Relaxed structures: Pm-3m Ca3BiN(110) on F-43m GaAs(110)

2 cells of Ca3BiN(110) on 3 of GaAs(110), with [1-10] along [1-1-2]; the film is strained by +0.3% and +0.3% in the plane and +0.0% along its normal. The learned potential PET-MAD placed the film on the substrate, for up to three pairs of terminations. DFT then relaxed up to 6 Å on each side of the interface, with the rest of the substrate held and the rest of the film rigid, and the same atoms of each slab alone.

The interface (36 As, 14 Bi, 42 Ca, 36 Ga and 14 N atoms), relaxed in r2SCAN+rVV10:
142
Lattice="3.9949 5.6497 0 -7.9899 5.6497 0 0 0 61.44" pbc="T T F"
As -0.008 1.229 6.894
As -4.003 6.878 6.894
As -0.008 6.878 6.894
Ga -2.005 2.421 7.564
Ga -6 8.071 7.564
Ga -2.005 8.071 7.564
Ga -0.001 0.015 9.048
Ga -3.996 5.665 9.048
Ga -0.001 5.665 9.048
As -5.995 4.246 9.148
As -2 4.246 9.148
As 1.995 4.246 9.148
As -0.001 1.387 11.114
Ga -1.998 2.811 11.145
As -3.996 7.037 11.114
As -0.001 7.037 11.114
Ga -5.993 8.46 11.145
Ga -1.998 8.46 11.145
Ga 0 0 13.127
As -5.992 4.237 13.127
As -1.998 4.237 13.127
As 1.998 4.237 13.127
Ga -3.995 5.65 13.127
Ga 0 5.65 13.127
As 0 1.412 15.124
Ga -1.998 2.825 15.124
Ga 1.998 2.825 15.124
As -3.995 7.062 15.124
As 0 7.062 15.124
Ga -1.998 8.475 15.124
Ga 0 0 17.122
As -5.992 4.237 17.122
As -1.998 4.237 17.122
As 1.998 4.237 17.122
Ga -3.995 5.65 17.122
Ga 0 5.65 17.122
As 0 1.412 19.119
Ga -1.998 2.825 19.119
Ga 1.998 2.825 19.119
As -3.995 7.062 19.119
As 0 7.062 19.119
Ga -1.998 8.475 19.119
Ga 0 0 21.117
As -5.992 4.237 21.117
As -1.998 4.237 21.117
As 1.998 4.237 21.117
Ga -3.995 5.65 21.117
Ga 0 5.65 21.117
As 0 1.412 23.114
Ga -1.998 2.825 23.114
Ga 1.998 2.825 23.114
As -3.995 7.062 23.114
As 0 7.062 23.114
Ga -1.998 8.475 23.114
Ga -3.994 11.266 25.049
As -5.971 4.222 25.14
As -2.016 4.206 25.132
As 1.971 4.255 25.074
Ga -3.971 5.638 25.084
Ga -0.044 5.685 25.204
As -0.055 1.533 26.938
Ga -5.957 8.454 27.018
As -3.924 7.101 27.056
Ga -2.128 2.849 27.185
Ga -1.905 8.489 27.19
As -0.022 6.928 27.37
Ga -4.122 10.973 28.366
Ga -3.934 5.43 28.792
As 2.038 3.936 29.129
As -6.068 4.356 29.209
As -2.105 3.951 29.365
Ga 0.007 5.272 29.511
Ca -0.615 8.253 31.089
Ca 3.425 5.03 31.4
Ca -1.506 2.616 32.425
Bi 0.387 5.481 32.387
Ca -5.465 5.492 32.53
N 0.318 0.977 32.702
N -3.686 3.836 32.69
Bi -3.502 8.112 32.716
Ca 1.464 2.571 34.131
Ca -2.567 5.361 34.171
Ca -0.596 8.213 34.394
Ca 3.518 5.417 34.51
Bi -1.593 2.523 36.001
N 2.354 3.929 36.017
Ca -3.614 8.101 36.032
Bi -5.581 5.335 36.073
Ca 0.37 5.306 36.095
N -1.586 6.703 36.052
Ca 1.381 2.484 37.754
Ca -2.614 5.309 37.754
Ca 3.378 5.309 37.754
Ca -0.617 8.134 37.754
N 0.382 1.071 39.477
Ca -1.615 2.484 39.477
N -3.613 3.896 39.477
Ca -5.61 5.309 39.477
Bi 0.382 5.309 39.477
Bi -3.613 8.134 39.477
Ca 1.381 2.484 41.201
Ca -2.614 5.309 41.201
Ca 3.378 5.309 41.201
Ca -0.617 8.134 41.201
Bi -1.615 2.484 42.925
N 2.38 3.896 42.925
Bi -5.61 5.309 42.925
Ca 0.382 5.309 42.925
N -1.615 6.721 42.925
Ca -3.613 8.134 42.925
Ca 1.381 2.484 44.648
Ca -2.614 5.309 44.648
Ca 3.378 5.309 44.648
Ca -0.617 8.134 44.648
N 0.382 1.071 46.372
Ca -1.615 2.484 46.372
N -3.613 3.896 46.372
Ca -5.61 5.309 46.372
Bi 0.382 5.309 46.372
Bi -3.613 8.134 46.372
Ca 1.381 2.484 48.096
Ca -2.614 5.309 48.096
Ca 3.378 5.309 48.096
Ca -0.617 8.134 48.096
Bi -1.586 2.531 49.785
N 2.376 3.892 49.784
Ca 0.373 5.297 49.801
Bi -5.581 5.356 49.785
N -1.619 6.717 49.784
Ca -3.622 8.122 49.801
Ca 3.426 5.379 51.378
Ca -0.569 8.204 51.378
Ca 1.442 2.57 51.692
Ca -2.553 5.395 51.692
N 0.291 0.949 53.204
Ca -1.522 2.618 53.239
N -3.704 3.774 53.204
Ca -5.517 5.443 53.239
Bi 0.43 5.383 53.224
Bi -3.565 8.208 53.224
Ca 3.286 5.187 54.566
Ca -0.709 8.012 54.566

The strained slab of Pm-3m Ca3BiN(110) alone (14 Bi, 42 Ca and 14 N atoms), relaxed in r2SCAN+rVV10:
70
Lattice="3.9949 5.6497 0 -7.9899 5.6497 0 0 0 38.4" pbc="T T F"
Ca 3.263 5.17 7.558
Ca -0.732 7.995 7.558
N 0.272 0.939 8.914
Ca -1.547 2.604 8.892
N -3.723 3.763 8.914
Ca -5.541 5.429 8.891
Bi 0.42 5.386 8.884
Bi -3.574 8.211 8.884
Ca 1.429 2.575 10.427
Ca -2.566 5.4 10.428
Ca 3.415 5.382 10.739
Ca -0.581 8.207 10.739
Bi -1.599 2.529 12.312
N 2.365 3.897 12.315
Ca 0.36 5.299 12.32
Bi -5.594 5.353 12.312
N -1.63 6.722 12.315
Ca -3.636 8.123 12.321
Ca 1.367 2.484 14.031
Ca -2.629 5.309 14.031
Ca 3.364 5.309 14.031
Ca -0.631 8.134 14.031
N 0.368 1.072 15.754
Ca -1.63 2.484 15.754
N -3.627 3.897 15.754
Ca -5.625 5.309 15.754
Bi 0.368 5.309 15.754
Bi -3.627 8.134 15.754
Ca 1.367 2.484 17.478
Ca -2.629 5.309 17.478
Ca 3.364 5.309 17.478
Ca -0.631 8.134 17.478
Bi -1.63 2.484 19.202
N 2.365 3.897 19.202
Bi -5.625 5.309 19.202
Ca 0.368 5.309 19.202
N -1.63 6.721 19.202
Ca -3.627 8.134 19.202
Ca 1.367 2.484 20.925
Ca -2.629 5.309 20.925
Ca 3.364 5.309 20.925
Ca -0.631 8.134 20.925
N 0.368 1.072 22.649
Ca -1.63 2.484 22.649
N -3.627 3.897 22.649
Ca -5.625 5.309 22.649
Bi 0.368 5.309 22.649
Bi -3.627 8.134 22.649
Ca 1.367 2.484 24.373
Ca -2.629 5.309 24.373
Ca 3.364 5.309 24.373
Ca -0.631 8.134 24.373
Bi -1.601 2.531 26.062
N 2.362 3.892 26.061
Ca 0.358 5.298 26.078
Bi -5.596 5.356 26.062
N -1.633 6.717 26.061
Ca -3.637 8.123 26.078
Ca 3.412 5.38 27.655
Ca -0.583 8.204 27.655
Ca 1.428 2.571 27.969
Ca -2.567 5.396 27.969
N 0.276 0.949 29.482
Ca -1.536 2.618 29.517
N -3.719 3.774 29.482
Ca -5.531 5.443 29.517
Bi 0.415 5.383 29.501
Bi -3.58 8.208 29.501
Ca 3.271 5.187 30.843
Ca -0.724 8.012 30.843
